Relaxed structures from a DFT study of the aqueous cleavage of the Hf-O bond of Hf(OH)3-OHf(OH)3 (a cluster model of HfO2) by H2SO4; 3 further explicit waters, its parts already together

They can include metastable forms and fragments. Learned potentials proposed many of the starting structures.

The reactants' complex (14 H, 2 Hf, 14 O and 1 S atoms, singlet), relaxed in B3LYP-D4 in a continuum of water:
31
pbc="F F F"
O 0.086 0.838 2.687
Hf 0.008 -0.904 1.746
O 0.061 -2.147 3.26
O -2.185 -1 1.618
O -0.28 0.047 -0.176
Hf -1.243 1.884 -0.596
O -2.906 1.001 0.204
O -2.204 3.156 -1.761
O -0.45 2.963 0.872
O 2.271 0.254 -2.546
S 2.266 -1.208 -2.246
O 3.063 -1.461 -1.008
O 2.815 -1.972 -3.369
O 0.841 -1.619 -1.978
O 2.179 -0.84 1.34
O 0.187 -2.693 0.341
O 0.21 1.785 -2.257
H -0.024 1.685 2.207
H -0.004 -2.965 3.762
H -2.605 -0.221 1.097
H -3.793 1.387 0.185
H -2.445 3.358 -2.672
H -0.691 3.868 1.116
H 2.523 -1.071 0.409
H -2.702 -1.145 2.426
H 2.654 -0.045 1.631
H 0.059 -0.49 -0.937
H 0.5 -2.477 -0.583
H 0.679 -3.471 0.645
H 1.006 1.167 -2.369
H 0.126 2.337 -3.049

The products' complex (14 H, 2 Hf, 14 O and 1 S atoms, singlet), relaxed in B3LYP-D4 in a continuum of water:
31
pbc="F F F"
O 0.265 -1.93 3.827
Hf 1.104 -1.71 2.015
O -1.024 -1.33 1.342
O 1.06 0.558 2.026
O 3.009 -1.48 2.594
Hf -0.3 1.765 -1.414
O 0.109 3.44 -2.378
O -0.468 2.131 0.575
O 1.58 1.053 -1.174
O -0.61 0.333 -3.104
S -1.288 -0.814 -2.367
O -1.445 -0.142 -0.993
O -0.392 -1.96 -2.239
O -2.572 -1.136 -2.95
O -2.464 2.42 -1.757
O 1.151 -3.66 1.532
O 1.463 -1.378 -0.179
H -0.671 -2.055 4.033
H -1.208 -0.893 0.467
H 1.911 1.02 2.079
H -0.373 4.16 -2.803
H -1.313 2.305 1.015
H 2.251 1.104 -1.87
H -3.251 1.885 -1.568
H 0.447 1.143 1.476
H -2.711 3.07 -2.434
H -1.66 -0.974 1.981
H 1.495 -4.026 0.705
H 3.438 -0.674 2.91
H 1.596 -0.436 -0.506
H 0.87 -1.789 -0.845

An intermediate (14 H, 2 Hf, 14 O and 1 S atoms, singlet), relaxed in B3LYP-D4 in a continuum of water:
31
pbc="F F F"
O 1.062 -1.316 -3.749
Hf 0.925 -0.999 -1.792
O 2.844 -1.438 -1.387
O 0.026 -2.699 -1.055
O 0.634 -0.172 0.188
Hf -1.059 -0.028 1.507
O -2.205 -0.191 3.084
O -2.45 0.082 0.049
O -0.819 -2.207 1.318
O 0.425 4.179 1.755
S 0.548 2.904 1.062
O -0.681 2.05 1.432
O 0.546 3.068 -0.405
O 1.734 2.128 1.5
O -1.223 -0.307 -2.206
O 1.333 1.204 -2.165
O 0.698 0.072 3.025
H 0.667 -1.08 -4.597
H 3.213 -1.53 -0.499
H -0.514 -2.51 0.383
H -2.439 -0.353 4.004
H -3.385 -0.152 0.126
H -1.552 -2.779 1.599
H -1.313 0.476 -2.771
H -0.591 -3.209 -1.599
H -1.78 -0.134 -1.382
H 1.371 0.413 0.448
H 1.028 1.898 -1.514
H 1.222 1.569 -3.056
H 1.299 0.805 2.754
H 0.437 0.256 3.942

An intermediate (14 H, 2 Hf, 14 O and 1 S atoms, singlet), relaxed in B3LYP-D4 in a continuum of water:
31
pbc="F F F"
O 1.808 0.816 3.855
Hf 1.404 0.789 1.919
O -0.673 1.636 2.046
O 1.986 2.597 1.295
O 0.571 0.636 -0.579
Hf -1.603 -0.12 -1.057
O -2.133 -1.023 0.689
O -3.271 -0.478 -2.05
O -1.874 1.747 -0.254
O 1.165 -3.506 -2.292
S 0.966 -2.471 -1.289
O -0.39 -1.803 -1.55
O 0.942 -3.008 0.084
O 1.983 -1.386 -1.398
O 0.213 -1.112 1.899
O 2.898 -0.327 1.205
O -0.913 0.75 -3.081
H 2.067 1.562 4.414
H -1.184 1.745 1.171
H -2.769 2.119 -0.233
H -2.431 -1.945 0.683
H -3.516 -0.288 -2.966
H -1.284 1.206 2.666
H 0.589 -1.843 1.344
H 2.593 2.827 0.579
H -0.738 -1.05 1.585
H 0.762 1.523 -0.93
H 1.243 0.002 -0.981
H 2.84 -0.818 0.366
H -1.29 0.368 -3.891
H 0.039 0.856 -3.249

An intermediate (14 H, 2 Hf, 14 O and 1 S atoms, singlet), relaxed in B3LYP-D4 in a continuum of water:
31
pbc="F F F"
O 3.467 -1.031 1.04
Hf 1.847 -0.079 0.485
O 0.752 -0.758 2.354
O 2.236 0.213 -1.513
O -0.125 0.716 0.087
Hf -1.749 0.386 -1.26
O -2.904 -0.26 -2.734
O -2.312 2.288 -1.282
O -0.06 0.189 -2.625
O -3.019 -0.052 0.489
S -2.597 -1.483 0.815
O -1.675 -1.743 -0.376
O -3.732 -2.379 0.815
O -1.832 -1.519 2.061
O -0.069 2.959 1.681
O 2.314 1.743 1.256
O 0.955 -2.107 -0.153
H 4.154 -1.602 1.393
H 1.17 -1.451 2.889
H 2.949 -0.264 -1.962
H -3.027 -0.957 -3.389
H -2.131 2.93 -0.58
H -0.117 -0.271 -3.476
H -0.144 3.788 1.185
H 0.909 0.179 -2.282
H -0.29 1.526 0.632
H -0.202 -1.015 2.249
H 0.887 2.703 1.62
H 3.093 1.887 1.812
H -0.034 -2.086 -0.233
H 1.287 -2.449 -0.999

A reactant or product on its own (4 H, 1 Hf, 7 O and 1 S atoms, singlet), relaxed in B3LYP-D4 in a continuum of water:
13
pbc="F F F"
O 0.698 -0.682 -3.088
S 1.155 0.091 -1.945
O 1.743 1.375 -2.291
O 2.024 -0.702 -1.042
O -0.129 0.407 -1.083
Hf -0.903 0.208 0.757
O -1.065 1.932 1.655
O -2.544 -0.831 0.827
O 0.86 -0.898 1.259
H 1.48 -0.914 0.452
H -1.81 2.28 2.167
H -2.89 -1.546 0.272
H 1.383 -0.719 2.06
